Relaxed crystal structures

Y2Hf2O7 (Ama2), relaxed in r2SCAN:
{"group": "Ama2", "cell": {"a": 7.347, "b": 10.332, "c": 7.454}, "sites": [["Y", "4a", 0, 0, 0], ["Y", "4b", 0.25, 0.2317, 0.2882], ["Hf", "4a", 0, 0, 0.5226], ["Hf", "4b", 0.25, 0.2364, 0.7496], ["O", "4b", 0.25, 0.089, 0.5275], ["O", "4b", 0.25, 0.1376, 0.0073], ["O", "4b", 0.25, 0.3573, 0.5283], ["O", "8c", 0.0196, 0.3714, 0.2389], ["O", "8c", 0.0516, 0.3698, 0.8245]]}

Y2Hf2O7 (P21), relaxed in r2SCAN:
{"group": "P2_1", "cell": {"a": 6.479, "b": 7.509, "c": 6.059, "beta": 109.87}, "sites": [["Hf", "2a", 0.278, 0, 0.2429], ["Y", "2a", 0.7558, -0.0204, 0.7467], ["Hf", "2a", 0.2678, 0.2268, 0.7389], ["Y", "2a", 0.2452, 0.7671, 0.7357], ["O", "2a", 0.3697, 0.2515, 0.106], ["O", "2a", 0.9629, 0.3381, 0.6989], ["O", "2a", 0.3621, 0.7422, 0.1376], ["O", "2a", 0.886, 0.7125, 0.6435], ["O", "2a", 0.1201, 0.0101, 0.8727], ["O", "2a", 0.6434, 0.99, 0.3505], ["O", "2a", 0.6141, 0.4976, 0.3871]]}

Y2Hf2O7 (Cmcm), relaxed in r2SCAN:
{"group": "Cmcm", "cell": {"a": 7.094, "b": 10.5, "c": 7.431}, "sites": [["Y", "8g", 0.2474, 0.0177, 0.25], ["Hf", "8f", 0, 0.238, 0.5254], ["O", "4c", 0, 0.1599, 0.25], ["O", "4c", 0, 0.6439, 0.25], ["O", "4c", 0, 0.8853, 0.25], ["O", "16h", 0.2199, 0.3686, 0.0295]]}

Y2Hf2O7 (Cc), relaxed in r2SCAN:
{"group": "Cc", "cell": {"a": 7.23, "b": 15.157, "c": 6.315, "beta": 124.11}, "sites": [["Y", "4a", 0, 0.0668, 0], ["Y", "4a", 0.0095, 0.3003, 0.97], ["Hf", "4a", 0.4918, 0.3284, 0.9891], ["Hf", "4a", 0.4991, 0.0306, 0.9901], ["O", "4a", 0.0674, 0.422, 0.2303], ["O", "4a", 0.1238, 0.1894, 0.2766], ["O", "4a", 0.1638, 0.0638, 0.737], ["O", "4a", 0.1872, 0.2726, 0.7333], ["O", "4a", 0.3416, 0.4456, 0.7401], ["O", "4a", 0.3742, 0.3221, 0.2249], ["O", "4a", 0.4122, 0.0748, 0.2391]]}

Y2Hf2O7 (P1), relaxed in r2SCAN:
{"group": "P1", "cell": {"a": 6.308, "b": 6.422, "c": 8.205, "alpha": 74.81, "beta": 74.49, "gamma": 108.66}, "sites": [["Hf", "1a", 0, 0, 0], ["Hf", "1a", 0.1612, 0.6702, 0.7416], ["Hf", "1a", 0.3096, 0.2781, 0.4449], ["Y", "1a", 0.9087, 0.371, 0.2235], ["Hf", "1a", 0.3984, 0.8582, 0.2712], ["Y", "1a", 0.5505, 0.5549, -0.0302], ["Y", "1a", 0.6506, 0.1568, 0.7067], ["Y", "1a", 0.8045, 0.7694, 0.4897], ["O", "1a", 0.1923, 0.9034, 0.4976], ["O", "1a", 0.9245, 0.6609, -0.0143], ["O", "1a", 0.3023, 0.5384, 0.224], ["O", "1a", 0.7511, 0.9783, 0.2565], ["O", "1a", 0.1202, -0.1318, 0.1905], ["O", "1a", 0.6636, 0.416, 0.4463], ["O", "1a", 0.509, 0.2408, 0.2064], ["O", "1a", 0.9424, 0.1559, 0.4914], ["O", "1a", 0.1484, 0.3588, 0.9492], ["O", "1a", 0.8032, 0.4975, 0.743], ["O", "1a", 0.254, 0.0672, 0.7438], ["O", "1a", 0.6761, 0.9477, 0.9682], ["O", "1a", 0.3084, 0.5666, 0.5248], ["O", "1a", 0.5128, 0.7804, 0.7223]]}

Sc2Hf2O7 (Cc), relaxed in r2SCAN:
{"group": "Cc", "cell": {"a": 7.351, "b": 13.844, "c": 6.259, "beta": 126.15}, "sites": [["Sc", "4a", 0.0255, 0.0694, 0.0223], ["Sc", "4a", 0, 0.3027, 1], ["Hf", "4a", 0.4582, 0.3286, 0.9797], ["Hf", "4a", 0.4956, 0.0413, 1.025], ["O", "4a", 0.0279, 0.4142, 0.2332], ["O", "4a", 0.0986, 0.1904, 0.2794], ["O", "4a", 0.1481, 0.0673, 0.7565], ["O", "4a", 0.1244, 0.2982, 0.69], ["O", "4a", 0.3438, 0.46, 0.7552], ["O", "4a", 0.3533, 0.3181, 0.2321], ["O", "4a", 0.3864, 0.0771, 0.2579]]}

Y2Hf2O7 (Cm), relaxed in r2SCAN:
{"group": "Cm", "cell": {"a": 10.365, "b": 7.378, "c": 8.887, "beta": 124.83}, "sites": [["Y", "2a", 0, 0, 0], ["Y", "2a", 0.239, 0, 0.4653], ["Y", "4b", 0.1134, 0.2644, 0.7504], ["Hf", "2a", 0.5117, 0, 0.0087], ["Hf", "2a", 0.7631, 0, 0.5279], ["Hf", "4b", 0.3974, 0.2338, 0.2532], ["O", "2a", 0.013, 0, 0.7613], ["O", "2a", 0.2781, 0, 0.2437], ["O", "2a", 0.4611, 0, 0.7425], ["O", "2a", 0.5425, 0, 0.2687], ["O", "2a", 0.7513, 0, 0.7523], ["O", "2a", 0.9689, 0, 0.2316], ["O", "4b", 0.1318, 0.2441, 0.5077], ["O", "4b", 0.1598, 0.2948, 0.0512], ["O", "4b", 0.3557, 0.292, 0.4542], ["O", "4b", 0.3685, 0.2115, 0.9838]]}
